Relaxed structures: Hf3Rh3Ni2B

One point defect at a time was put into Hf3Rh3Ni2B: Ni vacancy; B-on-Ni antisite; Rh-on-Ni antisite. The perfect cell has 27 atoms. Its lattice was held, and the atoms relaxed.

Hf3Rh3Ni2B (P-62m), relaxed in PBEsol:
{"group": "P-62m", "cell": {"a": 6.869, "c": 3.063}, "sites": [["B", "1b", 0, 0, 0.5], ["Hf", "3g", 0, 0.5992, 0.5], ["Ni", "2c", "1/3", "2/3", 0], ["Rh", "3f", 0, 0.2325, 0]]}

Hf3Rh3Ni2B (P-62m), relaxed in r2SCAN+rVV10:
{"group": "P-62m", "cell": {"a": 6.891, "c": 3.061}, "sites": [["B", "1b", 0, 0, 0.5], ["Hf", "3g", 0, 0.4012, 0.5], ["Ni", "2c", "1/3", "2/3", 0], ["Rh", "3f", 0, 0.7675, 0]]}

A neutral Ni vacancy in Hf3Rh3Ni2B (P-62m), 27-atom cell, relaxed in r2SCAN:
{"group": "R3", "cell": {"a": 11.972, "c": 9.213}, "sites": [["B", "9b", 0, 0.6671, 0.3334], ["Hf", "9b", 0.0635, 0.1949, 0.3331], ["Hf", "9b", 0.0637, 0.1947, 0.0005], ["Hf", "9b", 0.0668, 0.2033, 0.6663], ["Ni", "3a", 0, 0, 0.5079], ["Ni", "3a", 0, 0, 0.8252], ["Ni", "9b", 0.0019, 0.3348, 0.8334], ["Rh", "9b", 0.1544, 0.7441, 0.1665], ["Rh", "9b", 0.1556, 0.7446, 0.4993], ["Rh", "9b", 0.1557, 0.7432, 0.8343]]}

A neutral Ni vacancy in Hf3Rh3Ni2B (P-62m), 27-atom cell, relaxed in PBEsol:
{"group": "R3", "cell": {"a": 11.898, "c": 9.19}, "sites": [["B", "9b", 0, 0.6669, 0.0001], ["Hf", "9b", 0.0636, 0.1944, 0.9996], ["Hf", "9b", 0.0636, 0.194, 0.6674], ["Hf", "9b", 0.0669, 0.2034, 0.3329], ["Ni", "3a", 0, 0, 0.1747], ["Ni", "3a", 0, 0, 0.4915], ["Ni", "9b", 0.002, 0.3348, 0.5001], ["Rh", "9b", 0.1547, 0.7444, 0.8331], ["Rh", "9b", 0.1558, 0.7437, 0.5011], ["Rh", "9b", 0.1558, 0.7449, 0.1659]]}

A neutral Ni vacancy in Hf3Rh3Ni2B (P-62m), 27-atom cell, relaxed in r2SCAN+rVV10:
{"group": "R3", "cell": {"a": 11.935, "c": 9.183}, "sites": [["B", "9b", 0.0003, 0.6667, 0.0001], ["Hf", "9b", 0.0632, 0.1945, 0.333], ["Hf", "9b", 0.0634, 0.1942, 0.0006], ["Hf", "9b", 0.0667, 0.2034, 0.6663], ["Ni", "3a", 0, 0, 0.5082], ["Ni", "3a", 0, 0, 0.8249], ["Ni", "9b", 0.0019, 0.3347, 0.8334], ["Rh", "9b", 0.1547, 0.7443, 0.1665], ["Rh", "9b", 0.1558, 0.7448, 0.4992], ["Rh", "9b", 0.1561, 0.7434, 0.8343]]}

A neutral B-on-Ni antisite in Hf3Rh3Ni2B (P-62m), 27-atom cell, relaxed in r2SCAN:
{"group": "R3", "cell": {"a": 11.972, "c": 9.213}, "sites": [["B", "3a", 0, 0, 0.1623], ["B", "9b", 0.0025, 0.6677, 0.9997], ["Hf", "9b", 0.063, 0.1938, 0.3351], ["Hf", "9b", 0.0634, 0.1952, 0.999], ["Hf", "9b", 0.0665, 0.2031, 0.6665], ["Ni", "3a", 0, 0, 0.5102], ["Ni", "3a", 0, 0, 0.8257], ["Ni", "9b", 0.0001, 0.3342, 0.5002], ["Rh", "9b", 0.1503, 0.7396, 0.4994], ["Rh", "9b", 0.1545, 0.7455, 0.1671], ["Rh", "9b", 0.1623, 0.7405, 0.8336]]}

A neutral B-on-Ni antisite in Hf3Rh3Ni2B (P-62m), 27-atom cell, relaxed in PBEsol:
{"group": "R3", "cell": {"a": 11.898, "c": 9.19}, "sites": [["B", "3a", 0, 0, 0.8309], ["B", "9b", 0.0026, 0.6681, 0.6663], ["Hf", "9b", 0.0632, 0.1937, 0.0018], ["Hf", "9b", 0.0633, 0.1947, 0.6656], ["Hf", "9b", 0.0672, 0.2038, 0.3331], ["Ni", "3a", 0, 0, 0.1771], ["Ni", "3a", 0, 0, 0.4911], ["Ni", "9b", 0.001, 0.3334, 0.5002], ["Rh", "9b", 0.1507, 0.7397, 0.1657], ["Rh", "9b", 0.1547, 0.7458, 0.8339], ["Rh", "9b", 0.1627, 0.7407, 0.5004]]}

A neutral B-on-Ni antisite in Hf3Rh3Ni2B (P-62m), 27-atom cell, relaxed in r2SCAN+rVV10:
{"group": "R3", "cell": {"a": 11.935, "c": 9.183}, "sites": [["B", "3a", 0, 0, 0.1621], ["B", "9b", 0.0025, 0.6677, 0.9997], ["Hf", "9b", 0.063, 0.1939, 0.3351], ["Hf", "9b", 0.0634, 0.1953, 0.9989], ["Hf", "9b", 0.0664, 0.203, 0.6666], ["Ni", "3a", 0, 0, 0.5103], ["Ni", "3a", 0, 0, 0.8259], ["Ni", "9b", 0, 0.3342, 0.5002], ["Rh", "9b", 0.1508, 0.74, 0.4993], ["Rh", "9b", 0.1548, 0.7457, 0.1672], ["Rh", "9b", 0.1624, 0.7407, 0.8336]]}

A neutral Rh-on-Ni antisite in Hf3Rh3Ni2B (P-62m), 27-atom cell, relaxed in r2SCAN:
{"group": "R3", "cell": {"a": 11.972, "c": 9.213}, "sites": [["B", "9b", 0.0003, 0.6678, 0.6666], ["Hf", "9b", 0.0651, 0.197, 0.6667], ["Hf", "9b", 0.0681, 0.2037, 0.9991], ["Hf", "9b", 0.0685, 0.2041, 0.3342], ["Ni", "3a", 0, 0, 0.4949], ["Ni", "3a", 0, 0, 0.8384], ["Ni", "9b", 0.0001, 0.3339, 0.8334], ["Rh", "3a", 0, 0, 0.167], ["Rh", "9b", 0.151, 0.7459, 0.8327], ["Rh", "9b", 0.1548, 0.7431, 0.1666], ["Rh", "9b", 0.1569, 0.7462, 0.5007]]}

A neutral Rh-on-Ni antisite in Hf3Rh3Ni2B (P-62m), 27-atom cell, relaxed in PBEsol:
{"group": "R3", "cell": {"a": 11.898, "c": 9.19}, "sites": [["B", "9b", 0.0002, 0.6678, 0.3332], ["Hf", "9b", 0.0652, 0.1968, 0.3334], ["Hf", "9b", 0.0682, 0.2038, 0.6658], ["Hf", "9b", 0.0687, 0.2042, 0.0009], ["Ni", "3a", 0, 0, 0.161], ["Ni", "3a", 0, 0, 0.5056], ["Ni", "9b", 0, 0.3337, 0.5], ["Rh", "3a", 0, 0, 0.8336], ["Rh", "9b", 0.1515, 0.746, 0.4992], ["Rh", "9b", 0.1551, 0.7433, 0.8332], ["Rh", "9b", 0.157, 0.7462, 0.1675]]}

A neutral Rh-on-Ni antisite in Hf3Rh3Ni2B (P-62m), 27-atom cell, relaxed in r2SCAN+rVV10:
{"group": "R3", "cell": {"a": 11.935, "c": 9.183}, "sites": [["B", "9b", 0.0003, 0.6678, 0.6666], ["Hf", "9b", 0.0649, 0.1969, 0.6667], ["Hf", "9b", 0.0679, 0.2037, 0.9991], ["Hf", "9b", 0.0684, 0.2041, 0.3342], ["Ni", "3a", 0, 0, 0.4948], ["Ni", "3a", 0, 0, 0.8385], ["Ni", "9b", 0.0001, 0.3339, 0.8334], ["Rh", "3a", 0, 0, 0.167], ["Rh", "9b", 0.1513, 0.746, 0.8327], ["Rh", "9b", 0.1551, 0.7433, 0.1665], ["Rh", "9b", 0.1571, 0.7462, 0.5008]]}
